Relaxed point defects in Cu2ZnHfTe4 (I-4)

Each is one defect in a periodic cell, named by the atoms that it adds and removes. Nearby atoms may have rearranged, and its site needn't be the most stable one. Unless it was free, the lattice is the bulk crystal's, which may come from another functional.

One interstitial H atom (Cu12HHf6Te24Zn6, charge +1), relaxed in r2SCAN:
49
Lattice="3.0555 -9.1665 -6.1262 3.0555 9.1665 -6.1262 9.1665 -3.0555 6.1262" pbc="T T T"
Cu 6.114 0.007 -12.222
Hf 9.161 -0.004 -9.155
Cu 6.09 3.048 -9.163
Cu 6.132 -3.023 -9.142
Te 4.622 -1.618 -7.582
Te 10.733 -1.618 -7.586
Te 7.603 1.631 -7.6
Te 4.632 4.484 -7.575
Te 7.597 -4.46 -7.542
Zn 6.088 -6.116 -6.087
Cu 3.069 -3.06 -6.092
Cu 9.198 -3.039 -6.079
Zn 6.114 0.026 -6.132
Cu 9.154 3.054 -6.113
Zn 6.108 6.12 -6.099
Cu 3.101 3.088 -6.04
Te 7.717 -7.606 -4.604
Te 4.48 -4.632 -4.592
Te 10.586 -4.614 -4.557
Te 7.679 -1.516 -4.618
Te 13.832 -1.503 -4.595
Te 4.493 1.457 -4.577
Te 10.629 1.511 -4.644
Te 7.733 4.622 -4.613
Te 4.494 7.605 -4.606
Cu 9.507 -0.334 -3.295
Hf 6.016 3.161 -3.091
Cu 9.15 -6.139 -3.022
Hf 6.094 -3.081 -3.016
Hf 12.221 -3.044 -3.007
Cu 3.027 -0.014 -3.024
Hf 12.228 3.043 -3.009
Cu 9.143 6.104 -3.028
H 8.552 0.814 -2.464
Te 10.67 -7.539 -1.454
Te 7.681 -4.689 -1.458
Te 4.543 -1.435 -1.467
Te 1.563 1.438 -1.458
Te 10.666 4.694 -1.467
Te 10.702 -1.458 -1.354
Te 7.52 1.62 -1.263
Zn 9.197 -9.185 0.004
Zn 9.143 -3.103 0.068
Cu 6.077 -0.063 0.072
Zn 9.279 3.166 0.154
Te 10.782 -4.579 1.542
Te 7.547 -1.588 1.542
Te 10.804 1.566 1.573
Hf 9.156 -0.004 3.107

One interstitial H atom (Cu12HHf6Te24Zn6, charge -1), loosely relaxed in r2SCAN:
49
Lattice="3.0555 -9.1665 -6.1262 3.0555 9.1665 -6.1262 9.1665 -3.0555 6.1262" pbc="T T T"
Cu 6.049 -3.052 -9.245
Te 7.779 1.473 -7.774
Te 7.639 -4.411 -7.693
Te 4.669 4.431 -7.712
Te 4.637 -1.597 -7.624
Te 10.827 -1.646 -7.56
Zn 6.146 -6.005 -6.199
Zn 6.211 0.06 -6.236
Zn 6.032 6.118 -6.157
Cu 3.082 -2.991 -6.084
Cu 9.182 -3.025 -6.136
Te 10.689 -4.565 -4.671
Te 7.736 -1.469 -4.651
Te 4.558 1.517 -4.707
Te 10.604 1.517 -4.658
Te 7.734 4.614 -4.715
Te 4.398 7.585 -4.7
Te 7.789 -7.33 -4.614
Te 4.522 -4.59 -4.637
Te 13.884 -1.48 -4.647
Hf 6.397 -9.335 -3.347
Cu 3.185 -6.185 -3.074
Hf 6.133 -3.021 -3.072
Hf 12.26 -3.013 -3.063
Cu 3.112 0.087 -3.102
Cu 9.127 0.069 -3.085
Hf 6.146 3.084 -3.104
Cu 9.174 6.045 -3.061
Cu 9.309 -5.968 -3.01
Te 10.701 -7.503 -1.458
Te 7.696 -4.627 -1.484
Te 4.532 -1.434 -1.541
Te 10.647 -1.4 -1.536
Te 1.616 1.487 -1.507
Te 7.628 1.468 -1.508
Te 10.721 4.648 -1.526
Cu 6.099 -6.149 -0.101
Cu 12.25 0.002 -0.068
Zn 9.175 3.04 -0.078
Zn 9.187 -9.147 0.02
Zn 9.178 -3.002 -0.012
Cu 5.32 -0.537 0.757
Te 10.774 1.532 1.441
Te 10.797 -4.484 1.501
Te 7.58 -1.561 1.542
H 4.303 -1.357 1.71
Hf 9.213 -6.126 3.025
Hf 9.172 0.034 3.075
Cu 9.183 -3.02 6.063

One interstitial H atom (Cu12HHf6Te24Zn6, atomic moments summing to 0.8 μB), loosely relaxed in r2SCAN:
49
Lattice="3.0555 -9.1665 -6.1262 3.0555 9.1665 -6.1262 9.1665 -3.0555 6.1262" pbc="T T T"
Cu 6.066 -3.055 -9.242
Te 7.759 1.51 -7.764
Te 7.638 -4.432 -7.687
Te 4.639 4.43 -7.716
Te 4.65 -1.605 -7.63
Te 10.792 -1.632 -7.539
Zn 6.135 -6.013 -6.198
Zn 6.206 0.037 -6.225
Cu 3.084 3.04 -6.18
Zn 6.054 6.076 -6.194
Cu 9.169 -3.052 -6.121
Cu 3.091 -2.994 -6.096
Te 10.692 -4.575 -4.67
Te 7.745 -1.471 -4.652
Te 13.9 -1.489 -4.653
Te 4.56 1.5 -4.701
Te 10.608 1.503 -4.663
Te 7.751 4.611 -4.72
Te 4.435 7.567 -4.701
Te 7.759 -7.337 -4.568
Te 4.519 -4.591 -4.639
Hf 6.343 -9.323 -3.289
Cu 3.165 -6.171 -3.083
Hf 6.141 -3.026 -3.081
Hf 12.269 -3.02 -3.065
Cu 3.099 0.075 -3.1
Cu 9.133 0.065 -3.073
Hf 6.147 3.071 -3.101
Cu 9.129 6.104 -3.088
Cu 9.305 -5.97 -3.011
Te 10.709 -7.495 -1.465
Te 7.695 -4.633 -1.484
Te 4.535 -1.431 -1.525
Te 10.656 -1.405 -1.54
Te 7.612 1.442 -1.496
Te 1.612 1.479 -1.503
Te 10.679 4.672 -1.535
Cu 6.107 -6.149 -0.093
Zn 9.164 3.029 -0.079
Zn 9.221 -9.136 0.011
Zn 9.188 -3.007 -0.024
Cu 5.362 -0.507 0.749
Te 10.789 1.547 1.431
Te 10.802 -4.49 1.49
Te 7.609 -1.552 1.539
H 4.311 -1.255 1.684
Hf 9.197 -6.11 3.009
Hf 9.197 0.053 3.074
Cu 9.189 -3.045 6.061
